Relaxed point defects in Sc6SeO12 (R-3)

Each is one defect in a periodic cell, named by the atoms that it adds and removes. Nearby atoms may have rearranged, and its site needn't be the most stable one. Unless it was free, the lattice is the bulk crystal's, which may come from another functional.

Se in place of one O atom (O71Sc36Se7, charge +1, atomic moments summing to 0.8 μB), loosely relaxed in r2SCAN:
114
Lattice="0 -10.4975 -2.9041 -9.0911 -5.2488 2.9041 -9.0911 0 -8.7122" pbc="T T T"
O -10.595 -10.216 -10.664
O -12.513 -11.632 -9.324
O -8.331 -6.971 -9.262
Sc -10.428 -6.924 -8.998
Sc -14.418 -11.085 -8.934
Sc -9.874 -3.247 -8.917
Se -13.624 -7.884 -8.717
Sc -11.232 -10.235 -8.563
Sc -7.678 -8.799 -8.595
O -9.843 -8.788 -8.333
O -7.192 -10.722 -8.199
O -10.235 -12.047 -8.135
O -16.249 -10.73 -8.083
O -11.753 -2.88 -8.141
O -17.149 -14.623 -7.758
O -13.159 -9.344 -7.759
O -6.006 -7.506 -7.765
O -15.107 -7.555 -7.72
O -12.563 -6.791 -7.717
O -8.628 -1.461 -7.733
O -14.664 -14.242 -6.798
O -12.12 -13.456 -6.785
O -14.05 -11.658 -6.805
O -10.109 -6.335 -6.849
O -7.576 -5.543 -6.786
O -9.542 -3.776 -6.787
O -7.929 -8.869 -6.575
O -10.988 -10.265 -6.459
O -8.321 -12.183 -6.366
Sc -9.958 -8.436 -6.373
O -12.873 -4.403 -6.37
O -6.423 -2.391 -6.385
O -17.041 -8.986 -6.34
Sc -6.876 -10.771 -6.144
Sc -10.415 -12.165 -5.983
Sc -16.008 -10.817 -5.997
Sc -14.967 -4.325 -5.988
Sc -5.892 -4.293 -6.024
Sc -11.502 -2.963 -6.019
Se -13.612 -13.107 -5.821
Se -9.078 -5.218 -5.818
Sc -12.824 -9.894 -5.593
Sc -3.751 -9.889 -5.63
Sc -15.759 -7.555 -5.596
Sc -6.686 -7.493 -5.617
Sc -12.263 -6.208 -5.618
Sc -8.311 -2.001 -5.599
O -5.631 -9.281 -5.322
O -14.739 -9.381 -5.238
O -11.634 -8.113 -5.186
O -14.357 -6.142 -5.238
O -5.309 -6.093 -5.22
O -13.159 -14.573 -4.858
O -10.588 -4.92 -4.857
O -12.594 -11.99 -4.839
O -8.619 -6.632 -4.833
O -8.059 -4.081 -4.828
O -7.544 -10.482 -4.151
Se -8.84 -9.15 -4.225
O -5.6 -3.716 -3.868
O -4.993 -1.153 -3.9
O -10.24 -11.796 -3.755
O -12.872 -9.655 -3.478
O -3.775 -9.66 -3.495
O -12.496 -6.323 -3.484
O -6.375 -7.595 -3.416
O -3.421 -6.395 -3.448
Sc -5.786 -9.499 -3.161
Sc -14.428 -5.856 -3.15
Sc -9.893 -13.822 -3.133
Sc -2.399 -8.226 -3.115
Sc -11.671 -8.104 -3.075
Sc -5.312 -5.836 -3.093
Se -4.566 -2.609 -2.888
Sc -12.344 -11.517 -2.692
Sc -3.209 -11.476 -2.712
Sc -11.202 -4.901 -2.734
Sc -7.722 -3.514 -2.689
Sc -6.592 -12.895 -2.63
Sc -8.209 -7.154 -2.563
Sc -2.199 -4.929 -2.619
Se -9.243 -10.682 -2.508
O -5.351 -11.343 -2.356
O -10.205 -6.89 -2.366
O -1.112 -6.769 -2.361
O -9.802 -3.516 -2.368
O -11.755 -13.409 -2.309
O -7.164 -5.421 -2.276
O -4.123 -4.071 -1.904
O -6.045 -2.241 -1.907
O -3.523 -1.499 -1.928
O -8.588 -12.116 -1.805
O -10.724 -10.219 -1.794
O -8.122 -9.46 -1.658
O -9.573 -14.359 -0.999
O -5.561 -8.982 -0.995
O -12.181 -8.2 -0.967
O -3.058 -8.187 -1.012
O -1.019 -1.172 -0.993
O -4.984 -6.39 -0.935
O -10.986 -5.069 -0.645
O -1.909 -5.033 -0.57
O -7.929 -3.702 -0.558
O -6.39 -12.903 -0.54
O -8.346 -6.968 -0.509
Sc -10.439 -6.968 -0.209
Sc -6.944 -5.569 -0.17
Sc -3.748 -4.67 0.244
Sc -8.249 -12.512 0.295
Sc -7.747 -8.821 0.276
O -9.867 -8.77 0.591
O -5.667 -4.168 0.614
O -7.582 -5.597 1.937
Se -9.095 -5.277 2.888

Se in place of one O atom (O71Sc36Se7, charge +5, atomic moments summing to 0.9 μB), loosely relaxed in r2SCAN:
114
Lattice="0 -10.4975 -2.9041 -9.0911 -5.2488 2.9041 -9.0911 0 -8.7122" pbc="T T T"
O -10.764 -10.066 -10.631
O -12.555 -11.628 -9.253
O -8.463 -7.121 -9.128
Sc -9.874 -3.176 -8.957
Sc -14.519 -11.168 -8.932
Sc -10.524 -6.776 -8.925
Sc -7.361 -8.733 -8.776
Sc -11.513 -10.102 -8.747
O -10.139 -11.951 -8.173
O -7.318 -10.812 -8.162
O -16.36 -10.79 -8.089
O -11.744 -2.817 -8.124
O -16.965 -14.518 -7.757
O -8.613 -1.685 -7.826
O -13.181 -9.289 -7.691
O -15.148 -7.537 -7.743
O -5.977 -7.528 -7.731
O -12.633 -6.692 -7.722
Se -9.083 -10.409 -7.513
O -14.573 -14.279 -6.762
O -12.109 -13.384 -6.82
O -14.123 -11.686 -6.802
O -10.113 -6.447 -6.778
O -7.607 -5.578 -6.755
O -9.593 -3.851 -6.798
O -10.712 -10.029 -6.585
O -8.172 -9.022 -6.604
O -17.052 -9.021 -6.392
O -12.905 -4.345 -6.368
O -6.399 -2.43 -6.401
O -8.655 -11.594 -6.289
Sc -16.128 -10.817 -6.003
Sc -15.035 -4.304 -6.046
Sc -5.838 -4.335 -6.013
Sc -11.552 -2.961 -6.041
Sc -8.328 -2.309 -5.957
Se -13.575 -13.083 -5.822
Sc -10.642 -12.185 -5.84
Sc -6.745 -10.936 -5.818
Se -9.104 -5.269 -5.804
Sc -15.768 -7.555 -5.676
Sc -12.924 -9.807 -5.601
Sc -3.714 -9.789 -5.621
Sc -9.864 -8.237 -5.639
Sc -6.64 -7.503 -5.608
Sc -12.358 -6.168 -5.606
O -5.728 -9.358 -5.321
O -5.277 -6.154 -5.251
O -14.794 -9.433 -5.246
O -11.778 -8.099 -5.198
O -14.401 -6.122 -5.237
O -12.553 -11.881 -4.893
O -13.063 -14.465 -4.813
O -8.605 -6.711 -4.814
O -10.585 -4.972 -4.839
O -8.103 -4.101 -4.819
O -10.166 -11.56 -3.857
O -7.583 -10.818 -3.852
O -5.577 -3.775 -3.888
O -5.034 -1.195 -3.937
O -9.514 -8.991 -3.793
O -12.897 -9.612 -3.475
O -3.84 -9.574 -3.514
O -6.448 -7.644 -3.504
O -12.494 -6.321 -3.46
O -3.391 -6.32 -3.479
Sc -9.848 -13.704 -3.095
Sc -5.877 -9.524 -3.061
Sc -2.417 -8.185 -3.107
Sc -14.39 -5.954 -3.142
Sc -5.313 -5.898 -3.115
Sc -11.546 -8.182 -3.023
Se -4.537 -2.637 -2.927
Sc -3.237 -11.427 -2.764
Se -9.074 -10.497 -2.85
Sc -6.685 -12.801 -2.699
Sc -12.247 -11.405 -2.663
Sc -11.166 -4.919 -2.703
Sc -2.132 -4.891 -2.7
Sc -7.706 -3.669 -2.688
Sc -8.297 -7.289 -2.642
O -5.298 -11.373 -2.352
O -9.78 -3.384 -2.422
O -11.725 -13.315 -2.335
O -10.225 -6.752 -2.348
O -1.163 -6.737 -2.288
O -7.201 -5.491 -2.343
O -6.118 -2.274 -2
O -3.586 -1.457 -1.962
O -8.657 -11.973 -1.943
O -10.563 -10.134 -1.902
O -8.025 -9.405 -1.89
O -4.107 -4.041 -1.915
O -9.547 -14.212 -0.989
O -5.538 -9.013 -0.958
O -12.146 -8.198 -0.972
O -5.01 -6.427 -0.991
O -1.116 -1.095 -1.027
O -3.012 -8.178 -0.89
O -6.469 -12.885 -0.609
O -8.335 -7.018 -0.577
O -10.938 -4.971 -0.604
O -1.918 -4.968 -0.57
O -7.951 -3.737 -0.61
Sc -10.415 -6.9 -0.222
Sc -6.96 -5.582 -0.206
Se -4.578 -7.833 0.026
Sc -8.361 -12.541 0.195
Sc -7.782 -8.849 0.221
Sc -3.794 -4.562 0.219
O -9.849 -8.715 0.578
O -5.71 -4.139 0.568
O -7.59 -5.601 1.873
Se -9.11 -5.237 2.801

Se in place of one O atom (O71Sc36Se7, charge +7, atomic moments summing to 0.9 μB), loosely relaxed in r2SCAN:
114
Lattice="0 -10.4975 -2.9041 -9.0911 -5.2488 2.9041 -9.0911 0 -8.7122" pbc="T T T"
O -10.597 -10.103 -10.722
O -12.507 -11.527 -9.276
Sc -9.877 -3.183 -8.958
Sc -14.485 -11.17 -8.921
Sc -11.392 -9.976 -8.792
Sc -7.501 -8.812 -8.837
Sc -10.727 -6.856 -8.836
O -9.618 -8.628 -8.282
O -10.142 -11.766 -8.225
O -7.329 -10.7 -8.232
O -11.73 -2.785 -8.135
O -16.433 -10.903 -7.948
O -17.148 -14.506 -7.814
O -6.168 -7.493 -7.841
O -12.634 -6.681 -7.77
O -8.634 -1.41 -7.794
O -13.102 -9.25 -7.698
O -15.141 -7.525 -7.715
Se -9.077 -10.453 -7.265
O -14.673 -14.211 -6.841
O -12.158 -13.384 -6.827
O -14.076 -11.61 -6.792
O -10.096 -6.313 -6.827
O -7.619 -5.515 -6.833
O -9.564 -3.715 -6.785
O -8.532 -11.889 -6.367
O -10.622 -10.168 -6.377
O -12.877 -4.305 -6.39
O -6.417 -2.366 -6.403
O -8.103 -9.281 -6.289
O -17.021 -8.941 -6.346
Sc -14.979 -4.278 -6.094
Sc -11.556 -2.886 -6.056
Sc -5.799 -4.273 -5.997
Se -13.645 -13.075 -5.854
Sc -15.969 -10.666 -5.935
Sc -8.314 -2.209 -5.896
Sc -10.679 -12.259 -5.792
Sc -6.697 -10.949 -5.773
Sc -9.829 -8.154 -5.778
Se -9.088 -5.187 -5.824
Sc -15.751 -7.455 -5.67
Sc -12.842 -9.792 -5.608
Sc -3.708 -9.788 -5.619
Sc -6.607 -7.511 -5.592
Sc -12.331 -6.13 -5.611
O -14.713 -9.32 -5.266
O -5.687 -9.349 -5.288
O -11.717 -8.066 -5.264
O -5.269 -6.128 -5.268
O -14.371 -6.062 -5.235
O -13.215 -14.504 -4.87
O -12.613 -11.937 -4.86
O -8.582 -6.673 -4.881
O -10.559 -4.908 -4.851
O -8.057 -4.064 -4.851
O -10.171 -11.555 -3.892
O -7.574 -10.827 -3.865
O -5.537 -3.762 -3.904
O -5.012 -1.19 -3.938
O -9.506 -8.959 -3.834
O -12.857 -9.6 -3.502
O -3.807 -9.561 -3.494
O -6.43 -7.637 -3.507
O -12.479 -6.332 -3.487
O -3.337 -6.322 -3.466
Sc -9.848 -13.74 -3.134
Sc -5.867 -9.515 -3.051
Sc -11.496 -8.179 -3.06
Sc -2.406 -8.169 -3.127
Sc -14.354 -5.88 -3.129
Sc -5.294 -5.887 -3.116
Se -9.081 -10.461 -2.91
Se -4.495 -2.636 -2.943
Sc -6.654 -12.798 -2.758
Sc -3.247 -11.418 -2.781
Sc -12.236 -11.403 -2.67
Sc -8.277 -7.275 -2.661
Sc -11.163 -4.952 -2.716
Sc -2.094 -4.899 -2.67
Sc -7.711 -3.633 -2.713
O -5.286 -11.364 -2.358
O -10.2 -6.742 -2.358
O -7.193 -5.468 -2.37
O -9.802 -3.438 -2.408
O -11.711 -13.313 -2.349
O -1.044 -6.831 -2.119
O -8.672 -11.983 -2.02
O -6.061 -2.299 -1.991
O -3.548 -1.457 -1.965
O -10.538 -10.144 -1.913
O -8.02 -9.43 -1.898
O -4.065 -4.048 -1.932
O -9.542 -14.259 -1.037
O -12.107 -8.193 -0.99
O -3.106 -8.186 -0.99
O -5.066 -6.465 -1.014
O -1.032 -1.077 -1.031
O -5.618 -9.057 -0.89
O -6.452 -12.873 -0.641
O -8.309 -7.044 -0.585
O -10.968 -4.983 -0.628
O -1.898 -4.97 -0.558
O -7.941 -3.72 -0.636
Sc -10.397 -6.898 -0.237
Sc -6.974 -5.566 -0.242
Sc -8.383 -12.521 -0.081
Se -4.618 -7.845 0.013
Sc -7.774 -8.863 0.234
Sc -3.77 -4.512 0.194
O -5.698 -4.141 0.541
O -9.827 -8.718 0.588
O -7.603 -5.544 1.906
Se -9.111 -5.221 2.82

Se in place of one Sc atom (O72Sc35Se7, charge +3), loosely relaxed in r2SCAN:
114
Lattice="0 -10.4975 -2.9041 -9.0911 -5.2488 2.9041 -9.0911 0 -8.7122" pbc="T T T"
Se -9.098 -10.503 -11.605
O -10.605 -10.155 -10.624
O -12.537 -11.614 -9.289
O -8.399 -7.044 -9.218
Sc -14.467 -11.13 -8.925
Sc -10.496 -6.899 -8.905
Sc -9.87 -3.223 -8.912
Se -13.633 -7.876 -8.711
Sc -11.282 -10.211 -8.625
Sc -7.64 -8.803 -8.545
O -10.266 -11.978 -8.115
O -16.34 -10.739 -8.119
O -11.75 -2.836 -8.148
O -7.181 -10.679 -8.038
O -10.066 -8.678 -7.834
O -17.195 -14.618 -7.677
O -13.14 -9.363 -7.731
O -6.051 -7.602 -7.697
O -15.099 -7.54 -7.717
O -12.57 -6.743 -7.75
O -8.649 -1.448 -7.711
O -14.723 -14.245 -6.778
O -12.176 -13.461 -6.812
O -7.57 -5.536 -6.766
O -9.598 -3.854 -6.811
O -14.129 -11.664 -6.748
O -10.012 -6.506 -6.637
O -8.368 -12.256 -6.365
O -17.031 -8.941 -6.382
O -12.865 -4.381 -6.393
O -6.444 -2.35 -6.387
O -8.256 -8.896 -6.285
O -10.763 -10.255 -6.205
Sc -10.415 -12.291 -6.002
Sc -6.895 -10.963 -5.968
Sc -16.126 -10.791 -5.999
Se -9.978 -8.707 -6.022
Sc -14.961 -4.306 -6.026
Sc -5.873 -4.261 -6.03
Sc -11.5 -2.951 -6.036
Se -13.643 -13.151 -5.814
Sc -12.954 -9.985 -5.652
Se -9.043 -5.215 -5.749
Sc -3.8 -9.867 -5.625
Sc -15.765 -7.508 -5.6
Sc -6.691 -7.46 -5.563
Sc -12.259 -6.153 -5.64
Sc -8.312 -1.954 -5.584
O -11.588 -8.144 -5.482
O -14.784 -9.387 -5.254
O -5.79 -9.382 -5.303
O -5.273 -6.091 -5.267
O -14.349 -6.113 -5.239
O -13.175 -14.613 -4.868
O -12.59 -12.009 -4.866
O -8.064 -3.998 -4.852
O -10.567 -4.903 -4.81
O -8.429 -6.482 -4.682
O -9.657 -8.904 -4.216
O -10.093 -11.684 -3.875
O -7.61 -10.875 -3.902
O -5.534 -3.752 -3.904
O -4.976 -1.185 -3.899
O -12.85 -9.6 -3.592
O -12.468 -6.44 -3.552
O -3.834 -9.616 -3.521
O -6.377 -7.619 -3.47
O -3.353 -6.309 -3.538
Sc -9.894 -13.835 -3.111
Sc -5.907 -9.536 -3.134
Sc -11.458 -8.216 -3.12
Sc -2.439 -8.186 -3.147
Sc -14.396 -5.882 -3.12
Sc -5.279 -5.848 -3.12
Se -9.049 -10.609 -2.894
Se -4.507 -2.643 -2.924
Sc -6.66 -12.834 -2.675
Sc -12.29 -11.435 -2.733
Sc -3.246 -11.445 -2.725
Sc -8.246 -7.159 -2.683
Sc -11.217 -4.987 -2.707
Sc -2.107 -4.917 -2.676
Sc -7.736 -3.577 -2.685
O -11.758 -13.35 -2.363
O -5.327 -11.358 -2.334
O -10.208 -6.798 -2.333
O -1.165 -6.783 -2.302
O -7.128 -5.446 -2.293
O -9.836 -3.559 -2.335
O -10.543 -10.092 -2.059
O -8.111 -9.33 -2.068
O -6.031 -2.289 -1.959
O -8.621 -11.943 -1.874
O -4.069 -4.089 -1.931
O -3.516 -1.507 -1.937
O -9.556 -14.293 -0.959
O -5.599 -9.012 -0.956
O -12.106 -8.23 -0.995
O -3.058 -8.233 -0.985
O -4.977 -6.428 -0.979
O -1.025 -1.116 -0.973
O -6.464 -12.905 -0.561
O -8.319 -6.996 -0.567
O -11.02 -5.051 -0.584
O -1.874 -5.015 -0.551
O -7.95 -3.723 -0.563
Sc -10.417 -6.943 -0.213
Sc -6.938 -5.573 -0.196
Sc -7.733 -8.806 0.227
Sc -3.757 -4.619 0.2
Sc -8.333 -12.524 0.252
O -9.822 -8.753 0.574
O -5.676 -4.146 0.583
O -7.589 -5.565 1.964

Se in place of one Sc atom (O72Sc35Se7, charge +1), loosely relaxed in r2SCAN:
114
Lattice="0 -10.4975 -2.9041 -9.0911 -5.2488 2.9041 -9.0911 0 -8.7122" pbc="T T T"
O -10.591 -10.148 -10.627
O -12.512 -11.587 -9.287
O -8.36 -7.026 -9.254
Sc -14.449 -11.133 -8.919
Sc -10.453 -6.863 -8.889
Sc -9.872 -3.209 -8.914
Se -13.624 -7.875 -8.702
Sc -11.258 -10.173 -8.599
Sc -7.649 -8.824 -8.563
O -10.266 -11.952 -8.096
O -16.314 -10.727 -8.126
O -7.178 -10.71 -8.094
O -11.742 -2.831 -8.129
O -9.863 -8.724 -7.99
O -17.167 -14.606 -7.712
O -13.117 -9.34 -7.712
O -15.105 -7.559 -7.718
O -6.057 -7.582 -7.701
O -12.585 -6.731 -7.748
O -8.633 -1.429 -7.727
O -14.686 -14.245 -6.771
O -12.156 -13.436 -6.788
O -14.132 -11.671 -6.768
O -10.153 -6.191 -6.814
O -7.604 -5.534 -6.797
O -9.526 -3.686 -6.747
O -8.359 -12.26 -6.373
O -17.04 -8.955 -6.377
O -12.876 -4.362 -6.378
O -6.448 -2.381 -6.383
O -10.751 -10.188 -6.256
O -8.102 -9.079 -6.319
Se -9.832 -8.691 -6.121
Sc -10.42 -12.24 -5.979
Sc -6.909 -10.932 -5.978
Sc -16.089 -10.802 -6.01
Sc -14.956 -4.307 -6.028
Sc -5.91 -4.295 -6.003
Sc -11.499 -2.936 -6.014
Se -13.635 -13.117 -5.803
Se -9.087 -5.198 -5.798
Sc -12.895 -9.855 -5.571
Sc -3.78 -9.857 -5.601
Sc -15.755 -7.535 -5.59
Sc -6.71 -7.504 -5.568
Sc -12.234 -6.188 -5.616
Sc -8.326 -1.992 -5.593
O -5.745 -9.391 -5.27
O -11.856 -8.128 -5.267
O -14.787 -9.399 -5.227
O -14.375 -6.113 -5.236
O -5.311 -6.132 -5.239
O -12.593 -11.966 -4.851
O -13.166 -14.563 -4.829
O -8.554 -6.586 -4.79
O -10.566 -4.861 -4.802
O -8.037 -4.063 -4.831
O -10.119 -11.654 -3.873
O -7.598 -10.859 -3.871
O -9.555 -9.061 -3.915
O -5.56 -3.761 -3.878
O -4.994 -1.184 -3.894
O -12.901 -9.625 -3.458
O -3.821 -9.61 -3.486
O -6.437 -7.649 -3.474
O -12.481 -6.348 -3.492
O -3.398 -6.335 -3.484
Sc -11.504 -8.199 -3.159
Sc -9.878 -13.758 -3.103
Sc -5.912 -9.558 -3.117
Sc -2.427 -8.181 -3.116
Sc -14.41 -5.884 -3.128
Sc -5.325 -5.875 -3.114
Se -9.09 -10.514 -2.898
Se -4.527 -2.635 -2.908
Sc -6.686 -12.805 -2.682
Sc -12.29 -11.434 -2.688
Sc -3.228 -11.436 -2.712
Sc -8.308 -7.228 -2.699
Sc -11.222 -4.942 -2.688
Sc -2.124 -4.908 -2.694
Sc -7.736 -3.58 -2.692
O -11.751 -13.347 -2.329
O -5.306 -11.373 -2.328
O -10.238 -6.785 -2.331
O -1.155 -6.766 -2.303
O -7.183 -5.474 -2.32
O -9.836 -3.513 -2.323
O -8.635 -11.953 -1.909
O -10.58 -10.168 -1.935
O -8.064 -9.365 -1.941
O -4.08 -4.076 -1.916
O -6.042 -2.288 -1.941
O -3.522 -1.49 -1.926
O -9.554 -14.28 -0.961
O -5.555 -9.022 -0.956
O -12.134 -8.209 -0.978
O -3.03 -8.214 -0.961
O -5.002 -6.439 -0.982
O -1.034 -1.106 -0.973
O -6.453 -12.9 -0.566
O -8.335 -6.996 -0.575
O -10.998 -5.022 -0.57
O -1.888 -4.988 -0.58
O -7.95 -3.729 -0.57
Sc -10.432 -6.93 -0.222
Sc -6.953 -5.571 -0.213
Se -9.088 -15.74 -0.001
Sc -8.326 -12.5 0.222
Sc -7.748 -8.809 0.215
Sc -3.754 -4.605 0.221
O -9.835 -8.732 0.579
O -5.683 -4.147 0.575
O -7.597 -5.559 1.932

Se in place of one Sc atom (O72Sc35Se7, charge +2, atomic moments summing to 0.9 μB), loosely relaxed in r2SCAN:
114
Lattice="0 -10.4975 -2.9041 -9.0911 -5.2488 2.9041 -9.0911 0 -8.7122" pbc="T T T"
O -10.597 -10.144 -10.62
O -12.524 -11.591 -9.284
O -8.375 -7.031 -9.242
Sc -14.461 -11.129 -8.924
Sc -10.47 -6.874 -8.901
Sc -9.872 -3.208 -8.909
Se -13.625 -7.871 -8.704
Sc -11.269 -10.181 -8.607
Sc -7.649 -8.811 -8.552
O -10.265 -11.955 -8.105
O -16.325 -10.727 -8.121
O -7.179 -10.694 -8.071
O -11.747 -2.826 -8.132
O -9.946 -8.693 -7.919
O -17.179 -14.608 -7.696
O -13.12 -9.339 -7.709
O -15.1 -7.55 -7.715
O -6.053 -7.589 -7.697
O -12.578 -6.735 -7.738
O -8.642 -1.429 -7.72
O -14.703 -14.242 -6.776
O -12.168 -13.443 -6.796
O -14.127 -11.658 -6.753
O -10.11 -6.291 -6.762
O -7.591 -5.535 -6.782
O -9.54 -3.728 -6.759
O -8.364 -12.26 -6.372
O -17.038 -8.946 -6.375
O -12.869 -4.363 -6.38
O -6.448 -2.367 -6.387
O -8.149 -9.013 -6.303
O -10.771 -10.231 -6.232
Se -9.912 -8.718 -6.079
Sc -10.415 -12.264 -5.986
Sc -6.908 -10.94 -5.971
Sc -16.111 -10.793 -6.007
Sc -14.962 -4.305 -6.028
Sc -5.898 -4.277 -6.012
Sc -11.497 -2.93 -6.021
Se -13.642 -13.132 -5.806
Se -9.072 -5.202 -5.781
Sc -12.926 -9.939 -5.613
Sc -3.789 -9.859 -5.607
Sc -15.765 -7.515 -5.597
Sc -6.704 -7.488 -5.567
Sc -12.238 -6.149 -5.623
Sc -8.324 -1.983 -5.59
O -5.761 -9.384 -5.284
O -11.65 -8.143 -5.336
O -5.296 -6.11 -5.253
O -14.779 -9.389 -5.243
O -14.353 -6.115 -5.239
O -13.171 -14.587 -4.847
O -12.597 -11.986 -4.849
O -8.543 -6.576 -4.76
O -10.568 -4.872 -4.802
O -8.041 -4.052 -4.831
O -9.576 -9.047 -3.969
O -10.115 -11.664 -3.874
O -7.602 -10.859 -3.882
O -5.548 -3.756 -3.889
O -4.987 -1.182 -3.896
O -12.876 -9.6 -3.534
O -3.828 -9.606 -3.497
O -6.416 -7.633 -3.476
O -12.473 -6.408 -3.523
O -3.386 -6.322 -3.499
Sc -9.884 -13.775 -3.102
Sc -5.91 -9.547 -3.121
Sc -11.469 -8.22 -3.092
Sc -2.433 -8.178 -3.127
Sc -14.406 -5.889 -3.123
Sc -5.309 -5.859 -3.114
Se -9.083 -10.53 -2.91
Se -0.002 -10.488 -2.9
Se -4.526 -2.632 -2.91
Sc -6.686 -12.806 -2.677
Sc -12.287 -11.429 -2.698
Sc -3.241 -11.434 -2.718
Sc -8.28 -7.201 -2.685
Sc -11.224 -4.965 -2.69
Sc -2.12 -4.905 -2.685
Sc -7.739 -3.577 -2.685
O -11.759 -13.341 -2.342
O -5.316 -11.365 -2.329
O -10.222 -6.785 -2.323
O -1.161 -6.764 -2.303
O -7.166 -5.462 -2.311
O -9.84 -3.536 -2.326
O -10.577 -10.136 -1.967
O -8.078 -9.35 -1.976
O -8.637 -11.941 -1.903
O -4.08 -4.074 -1.918
O -6.044 -2.283 -1.947
O -3.525 -1.493 -1.928
O -9.555 -14.278 -0.959
O -5.568 -9.015 -0.951
O -12.123 -8.213 -0.973
O -3.041 -8.215 -0.971
O -4.991 -6.428 -0.975
O -1.033 -1.103 -0.969
O -6.457 -12.899 -0.561
O -8.328 -6.988 -0.565
O -11.007 -5.028 -0.571
O -1.881 -4.993 -0.561
O -7.952 -3.724 -0.567
Sc -10.422 -6.926 -0.205
Sc -6.947 -5.566 -0.204
Sc -8.331 -12.503 0.228
Sc -7.746 -8.805 0.217
Sc -3.756 -4.605 0.213
O -9.831 -8.734 0.583
O -5.68 -4.141 0.581
O -7.593 -5.56 1.948
